Relaxed structures: Fm-3m Ir(110) on Cmcm SrSn(111)

4 cells of Ir(110) on 1 of SrSn(111), with [1-11] along [1-10]; the film is strained by +4.2% and −1.9% in the plane and −0.6% along its normal. The learned potential PET-MAD placed the film on the substrate, for up to three pairs of terminations. DFT then relaxed up to 6 Å on each side of the interface, with the rest of the substrate held and the rest of the film rigid, and the same atoms of each slab alone.

The interface (36 Ir, 8 Sn and 8 Sr atoms), relaxed in r2SCAN+rVV10:
52
Lattice="6.5448 0 0 1.9644 6.4885 0 0 0 38.4" pbc="T T F"
Sn 5.714 4.007 7.67
Sr 5.373 0.585 7.81
Sr 2.384 3.188 8.496
Sn 4.084 6.199 8.634
Sn 3.76 0.781 10.849
Sr 5.449 3.832 11.058
Sr 2.412 6.348 11.768
Sn 2.106 2.922 11.965
Sn 3.798 3.924 14.171
Sr 3.443 0.487 14.373
Sr 7.019 3.035 14.892
Sn 2.153 6.113 15.197
Sn 1.695 0.895 17.766
Sr 3.192 3.958 17.94
Sn 6.46 3.355 17.993
Sr 4.993 0.28 18.094
Ir 2.874 6.223 20.116
Ir 2.998 1.359 20.163
Ir 5.137 2.91 20.186
Ir 7.3 4.559 20.169
Ir 5.234 0.503 21.371
Ir 0.811 2.135 21.447
Ir 2.947 3.776 21.367
Ir 5.073 5.382 21.395
Ir 3.032 1.323 22.775
Ir 5.151 2.957 22.792
Ir 7.279 4.564 22.781
Ir 2.856 6.197 22.762
Ir 5.235 0.516 24.123
Ir 0.817 2.139 24.128
Ir 2.942 3.765 24.12
Ir 5.068 5.385 24.115
Ir 3.025 1.33 25.47
Ir 5.152 2.952 25.47
Ir 7.279 4.574 25.47
Ir 2.862 6.196 25.47
Ir 5.234 0.517 26.785
Ir 0.816 2.14 26.785
Ir 2.943 3.762 26.785
Ir 5.071 5.384 26.785
Ir 3.026 1.329 28.151
Ir 5.153 2.951 28.151
Ir 7.28 4.574 28.151
Ir 2.863 6.196 28.151
Ir 5.238 0.517 29.555
Ir 0.82 2.139 29.555
Ir 2.947 3.761 29.555
Ir 5.075 5.383 29.555
Ir 3.029 1.324 30.714
Ir 5.156 2.946 30.714
Ir 7.283 4.569 30.714
Ir 2.866 6.191 30.714

The slab of Cmcm SrSn(111) alone (8 Sn and 8 Sr atoms), relaxed in r2SCAN+rVV10:
16
Lattice="6.5448 0 0 1.9644 6.4885 0 0 0 24" pbc="T T F"
Sn 5.714 4.007 6.639
Sr 5.373 0.585 6.78
Sr 2.384 3.188 7.465
Sn 4.084 6.199 7.604
Sn 3.76 0.781 9.818
Sr 5.449 3.832 10.027
Sr 2.412 6.348 10.737
Sn 2.106 2.922 10.935
Sn 3.805 3.971 13.072
Sr 3.478 0.542 13.291
Sr 7.01 3.06 13.985
Sn 2.143 6.111 14.183
Sn 1.822 0.711 16.37
Sr 3.506 3.711 16.563
Sr 7.067 6.321 17.267
Sn 6.741 2.916 17.354

The strained slab of Fm-3m Ir(110) alone (36 Ir atoms), relaxed in r2SCAN+rVV10:
36
Lattice="6.5448 0 0 1.9644 6.4885 0 0 0 24" pbc="T T F"
Ir 3.039 1.328 6.763
Ir 5.166 2.95 6.763
Ir 7.294 4.572 6.763
Ir 2.876 6.194 6.763
Ir 5.247 0.516 7.924
Ir 0.83 2.138 7.924
Ir 2.957 3.76 7.924
Ir 5.084 5.383 7.924
Ir 3.038 1.328 9.332
Ir 5.166 2.95 9.332
Ir 7.293 4.572 9.332
Ir 2.875 6.194 9.332
Ir 5.247 0.517 10.673
Ir 0.83 2.14 10.673
Ir 2.957 3.762 10.673
Ir 5.084 5.384 10.673
Ir 3.038 1.329 12.006
Ir 5.166 2.951 12.006
Ir 7.293 4.573 12.006
Ir 2.875 6.195 12.006
Ir 5.247 0.517 13.322
Ir 0.83 2.139 13.322
Ir 2.957 3.761 13.322
Ir 5.084 5.383 13.322
Ir 3.039 1.329 14.687
Ir 5.167 2.951 14.687
Ir 7.294 4.573 14.687
Ir 2.876 6.195 14.687
Ir 5.251 0.516 16.091
Ir 0.834 2.138 16.091
Ir 2.961 3.76 16.091
Ir 5.088 5.382 16.091
Ir 3.042 1.323 17.25
Ir 5.169 2.946 17.25
Ir 7.297 4.568 17.25
Ir 2.879 6.19 17.25
